Relaxed point defects in RbNa2PO4 (I-42m)

Each is one defect in a periodic cell, named by the atoms that it adds and removes. Nearby atoms may have rearranged, and its site needn't be the most stable one. Unless it was free, the lattice is the bulk crystal's, which may come from another functional.

N in place of one O atom (NNa16O31P8Rb8, charge +1, atomic moments summing to 1.4 μB), loosely relaxed in r2SCAN:
64
Lattice="5.6388 5.6388 -7.3117 5.6388 5.6388 7.3117 5.6388 -5.6388 -7.3117" pbc="T T T"
O 10.349 -0.92 -11.832
N 12.123 0.85 -11.838
P 11.167 -0.107 -10.841
O 10.361 0.894 -10.028
Na 8.371 0.007 -9.063
Na 11.259 2.888 -9.043
O 9.364 -1.908 -8.256
O 7.566 -3.707 -8.195
O 13.18 1.907 -8.237
O 7.542 1.964 -8.188
O 14.975 3.702 -8.232
O 9.326 3.77 -8.151
P 8.48 -2.793 -7.341
Rb 5.648 0.04 -7.325
P 14.079 2.804 -7.344
P 8.43 2.851 -7.283
O 13.181 3.699 -6.454
O 7.595 -1.886 -6.45
O 9.33 1.947 -6.406
O 7.526 3.738 -6.382
Na 5.605 -2.644 -5.663
Na 8.631 5.61 -5.661
Na 8.454 0.019 -5.464
Na 5.626 2.756 -5.524
Na 11.273 2.818 -5.483
Na 14.029 5.629 -5.528
O 4.733 -0.882 -4.555
O 12.168 0.895 -4.553
O 10.396 4.734 -4.556
O 10.375 -0.897 -4.548
O 6.538 0.898 -4.54
O 12.174 6.541 -4.539
Rb 8.507 -2.766 -3.662
P 5.635 0.002 -3.658
P 11.274 0 -3.662
Rb 14.058 2.783 -3.662
P 11.277 5.637 -3.658
Rb 8.482 2.806 -3.645
O 6.523 -0.912 -2.777
O 4.741 0.896 -2.765
O 10.378 0.895 -2.77
O 12.172 4.746 -2.763
O 10.36 6.525 -2.779
O 6.529 4.721 -2.722
Na 2.819 0.013 -1.861
Na 8.443 -0.004 -1.859
Na 11.287 2.826 -1.859
Na 11.268 8.447 -1.862
Na 5.638 2.735 -1.753
Na 8.521 5.625 -1.733
O 7.595 1.91 -0.876
O 9.403 3.693 -0.839
Rb 5.674 0.013 -0.015
P 8.486 2.795 0.029
Rb 5.631 5.631 0.088
O 9.375 1.888 0.925
O 3.75 1.96 0.86
O 7.585 3.693 0.911
O 9.335 7.546 0.858
Na 8.455 5.639 1.831
Na 5.655 2.819 1.852
Rb 8.445 2.843 3.668
O 6.531 4.74 4.538
Rb 5.615 5.615 7.189
